Relaxed surfaces of BiSbNb6 (Fmmm)

Miller indices refer to the conventional cell with roughly a = 15.2 Å, b = 15.1 Å, c = 5.3 Å. A slab's termination, or an adsorbate's site, needn't be the most stable one. Unless it was free, the lattice is the bulk crystal's, which may come from another functional.

A (311) slab (6 Bi, 36 Nb and 6 Sb atoms), relaxed in r2SCAN:
48
Lattice="8.0803 0 0 2.6574 10.7759 0 0 0 24.8867" pbc="T T F"
Nb 3.808 6.14 7.518
Bi 8.305 2.331 7.911
Nb 5.774 4.615 7.927
Nb 5.204 1.698 7.994
Nb 2.959 3.516 8.047
Sb 7.42 9.568 8.122
Bi 8.93 5.684 8.365
Nb 10.119 10.5 8.623
Nb 2.666 0.703 9.028
Sb 4.112 8.577 8.999
Nb 6.367 6.833 9.223
Nb 9.402 8.247 9.829
Nb 3.381 5.74 10.088
Nb 4.192 3.121 10.216
Nb 6.842 3.913 10.304
Nb 5.566 0.476 10.405
Nb 1.446 3.296 10.702
Nb 3.312 10.56 10.929
Nb 6.288 8.921 10.966
Nb 8.494 6.297 11.439
Nb 3.246 1.018 11.723
Sb 5.66 6.035 11.95
Nb 3.256 7.751 12.072
Bi 7.374 1.843 12.371
Bi 8.787 9.064 12.516
Nb 4.824 3.156 12.815
Sb 2.42 4.871 12.936
Nb 4.834 9.889 13.164
Nb 7.667 4.61 13.447
Nb 1.792 1.985 13.92
Nb 4.768 0.347 13.958
Nb 6.635 7.611 14.185
Nb 10.595 10.431 14.481
Nb 9.318 6.994 14.583
Nb 3.888 7.786 14.671
Nb 4.699 5.167 14.799
Nb 6.759 2.66 15.057
Nb 1.713 4.073 15.663
Sb 3.969 2.33 15.888
Nb 5.414 10.204 15.859
Nb 6.042 0.407 16.264
Bi 7.23 5.223 16.522
Sb 0.66 1.339 16.765
Nb 5.122 7.391 16.84
Nb 2.876 9.209 16.893
Nb 2.306 6.292 16.959
Bi 7.856 8.576 16.976
Nb 4.273 4.767 17.369

A (010) slab (4 Bi, 24 Nb and 4 Sb atoms), relaxed in r2SCAN with the first 11 atoms held:
32
Lattice="5.3507 0 0 -2.6753 7.6658 0 0 0 28.4267" pbc="T T F"
Nb 0 2.617 11.81
Nb 2.675 5.049 11.81
Nb 1.324 0 13.412
Nb 4.027 0 13.412
Bi 2.675 2.584 13.412
Bi 0 5.081 13.412
Nb 0 2.617 15.015
Nb 2.675 5.049 15.015
Sb 0 0 15.942
Nb 2.675 1.508 16.114
Nb 0 6.157 16.114
Nb 2.675 2.786 7.595
Nb 0 4.88 7.595
Sb 2.675 0 7.938
Nb 0 1.52 8.62
Nb 2.675 6.146 8.62
Nb -1.338 3.833 9.554
Nb 1.338 3.833 9.554
Nb 2.675 1.402 10.624
Nb 0 6.264 10.624
Sb 0 0 10.918
Nb -1.338 3.833 17.204
Nb 1.338 3.833 17.204
Sb 2.675 0 18.364
Nb 0 1.606 18.431
Nb 2.675 6.06 18.431
Nb 2.675 2.597 19.558
Nb 0 5.069 19.558
Nb 1.326 0 20.702
Nb 4.024 0 20.702
Bi 0 2.569 21.283
Bi 2.675 5.097 21.283

A (110) slab (4 Bi, 24 Nb and 4 Sb atoms), relaxed in r2SCAN:
32
Lattice="5.3507 0 0 0 10.812 0 0 0 25.0388" pbc="T T F"
Sb 0 3.903 7.837
Bi 2.675 7.411 7.849
Nb 2.675 10.452 7.808
Nb 0 1.174 7.93
Nb 2.675 2.393 8.9
Nb 0 8.294 9.055
Nb 1.334 5.519 9.766
Nb 4.016 5.519 9.766
Nb 1.314 10.641 9.96
Nb 4.037 10.641 9.96
Nb 0 2.553 10.428
Nb 2.675 8.354 10.747
Bi 2.675 3.612 11.571
Sb 0 7.209 11.595
Nb 2.675 0.847 12.337
Nb 0 9.978 12.355
Nb 0 4.588 12.702
Nb 2.675 6.269 12.684
Sb 2.675 9.039 13.444
Bi 0 1.823 13.468
Nb 0 7.893 14.292
Nb 2.675 2.882 14.611
Nb 1.361 5.606 15.078
Nb 3.989 5.606 15.078
Nb 1.341 10.728 15.273
Nb 4.01 10.728 15.273
Nb 2.675 7.953 15.984
Nb 0 3.042 16.139
Nb 2.675 4.262 17.109
Sb 2.675 1.533 17.202
Nb 0 5.796 17.231
Bi 0 8.837 17.189

A (100) slab (8 Bi, 48 Nb and 8 Sb atoms), relaxed in r2SCAN:
64
Lattice="5.3507 0 0 0 15.2491 0 0 0 30.1117" pbc="T T F"
Nb 1.338 11.437 7.673
Nb 4.013 11.437 7.673
Bi 0 7.821 8.115
Bi 2.675 15.052 8.115
Nb 2.675 9.276 8.713
Nb 0 13.598 8.713
Nb 0 1.069 8.831
Nb 2.675 6.556 8.831
Nb 2.675 2.364 9.881
Nb 0 5.261 9.881
Nb 0 10.36 9.867
Nb 2.675 12.514 9.867
Nb 1.349 0.023 11.055
Nb 4.002 0.023 11.055
Sb 0 2.583 11.107
Sb 2.675 5.042 11.107
Nb 1.326 7.602 11.055
Nb 4.024 7.602 11.055
Sb 2.675 10.079 11.383
Sb 0 12.794 11.383
Nb 2.675 2.709 12.603
Nb 0 4.915 12.603
Nb 0 10.383 12.827
Nb 2.675 12.491 12.827
Bi 0 7.656 13.699
Bi 2.675 15.218 13.699
Nb 0 1.576 13.771
Nb 2.675 6.049 13.771
Nb 2.675 9.182 14.041
Nb 0 13.691 14.041
Nb 1.338 11.437 15.038
Nb 4.013 11.437 15.038
Nb 1.338 3.812 15.074
Nb 4.013 3.812 15.074
Nb 2.675 1.558 16.071
Nb 0 6.067 16.071
Nb 0 9.2 16.34
Nb 2.675 13.673 16.34
Bi 0 0.031 16.412
Bi 2.675 7.593 16.412
Nb 0 2.758 17.285
Nb 2.675 4.866 17.285
Nb 2.675 10.334 17.509
Nb 0 12.54 17.509
Sb 2.675 2.455 18.729
Sb 0 5.17 18.729
Sb 0 10.207 19.005
Sb 2.675 12.666 19.005
Nb 1.349 7.647 19.057
Nb 4.002 7.647 19.057
Nb 1.326 15.226 19.057
Nb 4.024 15.226 19.057
Nb 0 2.735 20.245
Nb 2.675 4.89 20.245
Nb 2.675 9.988 20.231
Nb 0 12.885 20.231
Nb 0 8.693 21.281
Nb 2.675 14.18 21.281
Nb 2.675 1.651 21.399
Nb 0 5.973 21.399
Bi 0 0.197 21.997
Bi 2.675 7.428 21.997
Nb 1.338 3.812 22.439
Nb 4.013 3.812 22.439

A (001) slab (8 Bi, 48 Nb and 8 Sb atoms), relaxed in r2SCAN:
64
Lattice="10.812 0 0 0.0584 10.8118 0 0 0 25.4813" pbc="T T F"
Nb 0.029 5.406 7.568
Nb 0 0 7.662
Sb 8.928 1.891 8.43
Sb 1.942 8.921 8.43
Bi 3.577 3.604 8.468
Bi 7.294 7.208 8.468
Nb 0.623 3.162 8.861
Nb 10.247 7.65 8.861
Nb 2.89 0.716 8.967
Nb 8.525 4.624 9.05
Nb 2.346 6.187 9.05
Nb 7.981 10.096 8.967
Nb 6.156 2.303 9.053
Nb 4.714 8.509 9.053
Nb 5.406 0 9.683
Nb 5.435 5.406 9.936
Nb 0 0 10.024
Nb 0.029 5.406 10.298
Nb 7.862 0.826 11.345
Nb 4.589 2.332 11.328
Nb 6.282 8.479 11.328
Nb 3.009 9.985 11.345
Bi 1.74 1.871 11.442
Nb 9.877 2.989 11.427
Sb 7.13 3.566 11.434
Nb 2.564 4.708 11.426
Nb 8.306 6.104 11.426
Sb 3.74 7.246 11.434
Nb 0.993 7.822 11.427
Bi 9.131 8.941 11.442
Nb 5.435 5.406 12.616
Nb 5.406 0 12.656
Nb 0.029 5.406 12.825
Nb 0 0 12.865
Sb 9.117 1.84 14.048
Bi 3.695 3.535 14.039
Bi 7.175 7.277 14.039
Sb 1.753 8.972 14.048
Nb 2.871 0.698 14.056
Nb 6.37 2.417 14.055
Nb 8.386 4.58 14.136
Nb 2.485 6.232 14.136
Nb 4.5 8.395 14.055
Nb 7.999 10.114 14.056
Nb 0.847 3.074 14.154
Nb 10.024 7.738 14.154
Nb 5.406 0 15.183
Nb 0 0 15.545
Nb 5.435 5.406 15.457
Nb 0.029 5.406 15.798
Nb 7.722 0.782 16.431
Nb 10.091 3.103 16.428
Nb 0.779 7.709 16.428
Nb 3.148 10.03 16.431
Nb 2.546 4.69 16.514
Nb 8.325 6.122 16.514
Nb 4.812 2.244 16.621
Nb 6.058 8.568 16.621
Bi 1.859 1.802 17.013
Bi 9.012 9.01 17.013
Sb 7.319 3.515 17.052
Sb 3.552 7.297 17.052
Nb 5.435 5.406 17.819
Nb 5.406 0 17.913

A (511) slab (8 Bi, 48 Nb and 8 Sb atoms), relaxed in r2SCAN with the first 30 atoms held:
64
Lattice="8.0803 0 0 -3.6513 14.7677 0 0 0 24.4397" pbc="T T F"
Nb -0.626 11.928 10.25
Nb -0.447 6.869 10.261
Nb -2.269 14.264 10.254
Nb 5.531 9.506 10.424
Nb 3.759 3.625 10.466
Sb 4.807 6.517 10.475
Nb 2.398 11.021 10.801
Nb 3.911 0.581 11.018
Sb 1.502 5.085 11.344
Nb 0.778 2.096 11.395
Nb 2.55 7.977 11.353
Nb 6.756 4.733 11.558
Nb 4.926 12.106 11.565
Nb 3.284 14.441 11.569
Bi 0 9.3 11.808
Bi 0.886 12.754 12.632
Nb 5.861 2.553 12.882
Nb 5.682 7.613 12.871
Nb 4.04 9.948 12.875
Nb 3.759 5.191 13.045
Sb 3.035 2.202 13.095
Nb -1.664 14.077 13.087
Nb 0.626 6.706 13.421
Nb -1.512 11.033 13.639
Sb 7.811 0.77 13.965
Nb 0.778 3.662 13.973
Nb 3.435 12.548 14.016
Nb 4.985 0.418 14.179
Nb 3.154 7.791 14.185
Nb 1.512 10.126 14.19
Bi -0.018 6.312 7.287
Nb 2.954 4.272 7.397
Bi 2.129 14.092 7.41
Sb -1.44 10.831 7.684
Nb 4.54 2.083 7.955
Nb -0.76 13.74 8.061
Nb 5.714 7.946 8.225
Nb 5.53 4.805 8.443
Nb -0.047 0.731 8.491
Sb 3.187 9.355 8.509
Nb 1.278 11.599 8.498
Nb 2.262 1.688 8.614
Nb 2.552 6.372 8.892
Nb 4.347 12.236 8.861
Nb 0.687 3.917 8.979
Nb 0.398 9.005 8.982
Bi 6.327 2.291 10.068
Bi 6.291 4.996 14.371
Nb 1.985 0.915 15.547
Nb 3.85 3.37 15.46
Nb 0.488 13.049 15.458
Nb 4.619 9.818 15.579
Nb 2.275 5.598 15.826
Nb 4.584 6.556 15.948
Nb -0.392 10.455 15.942
Sb -2.302 12.699 15.93
Nb 7.088 2.482 15.997
Nb 3.252 14.108 16.215
Nb 1.646 8.314 16.379
Nb -0.003 5.203 16.484
Sb 2.326 11.223 16.755
Nb 1.583 3.015 17.043
Bi -1.243 7.963 17.029
Bi 4.555 0.974 17.152

A (351) slab (10 Bi, 60 Nb and 10 Sb atoms), relaxed in r2SCAN:
80
Lattice="11.0987 0 0 1.4254 11.979 0 0 0 25.6893" pbc="T T F"
Nb 5.793 7.414 7.395
Nb 4.647 0.682 7.744
Sb 8.884 9.778 7.653
Bi 0.299 2.077 7.769
Bi 7.327 2.053 7.846
Nb 11.709 9.02 7.791
Nb 5.787 5.22 8.193
Nb 3.043 6.444 8.152
Nb 3.484 8.887 8.179
Nb 3.456 11.639 8.245
Sb 11.156 6.393 8.356
Nb 9.325 4.281 8.514
Nb 10.879 11.869 8.507
Nb 5.979 9.999 8.591
Nb 3.1 2.548 8.79
Nb 8.266 7.107 9.039
Nb 0.95 4.084 9.832
Nb 1.644 10.283 9.773
Nb 8.23 11.762 9.833
Nb 10.193 8.908 10.142
Nb 5.239 7.342 10.247
Sb 3.787 0.299 10.289
Nb 9.181 2.348 10.316
Nb 5.606 2.417 10.468
Bi 3.692 4.849 10.507
Bi 7.291 4.811 10.545
Nb 1.95 7.447 10.454
Nb 0.882 1.04 10.635
Sb 7.267 9.259 10.914
Nb 10.115 5.557 10.959
Nb 4.189 9.838 11.119
Nb 10.844 11.586 11.265
Nb 2.873 2.451 12.101
Nb 8.187 6.959 12.25
Nb 7.507 1.014 12.397
Sb 11.065 3.327 12.399
Nb 1.533 10.058 12.719
Nb 6.356 11.696 12.678
Bi 10.931 7.728 12.76
Nb 9.045 10.184 12.83
Nb 5.414 5.223 12.86
Bi 3.528 7.679 12.929
Nb 8.103 3.711 13.012
Nb 1.828 5.349 12.971
Sb 1.968 0.101 13.29
Nb 5.526 2.413 13.292
Nb 6.272 8.448 13.44
Nb 10.161 0.977 13.588
Nb 3.615 3.82 14.425
Nb 10.27 5.569 14.57
Nb 4.343 9.85 14.73
Sb 7.192 6.147 14.775
Nb 1.052 2.388 15.055
Bi 7.168 10.596 15.144
Nb 7.427 1.011 15.221
Nb 1.41 7.96 15.236
Bi 10.767 10.558 15.183
Nb 3.852 1.08 15.374
Sb 9.246 3.129 15.4
Nb 9.22 8.065 15.443
Nb 4.266 6.499 15.547
Nb 6.229 3.645 15.856
Nb 1.716 5.124 15.917
Nb 2.41 11.322 15.858
Nb 6.193 8.3 16.65
Nb 9.933 0.88 16.899
Nb 8.48 5.408 17.099
Nb 3.58 3.538 17.182
Nb 5.133 11.125 17.175
Sb 3.303 9.014 17.333
Nb 11.003 3.768 17.444
Nb 10.975 6.519 17.51
Nb 11.416 8.963 17.537
Nb 8.672 10.187 17.497
Bi 5.706 1.375 17.844
Bi 1.635 1.351 17.92
Nb 8.386 2.746 17.945
Nb 2.75 6.387 17.898
Sb 5.575 5.628 18.036
Nb 8.666 7.993 18.294
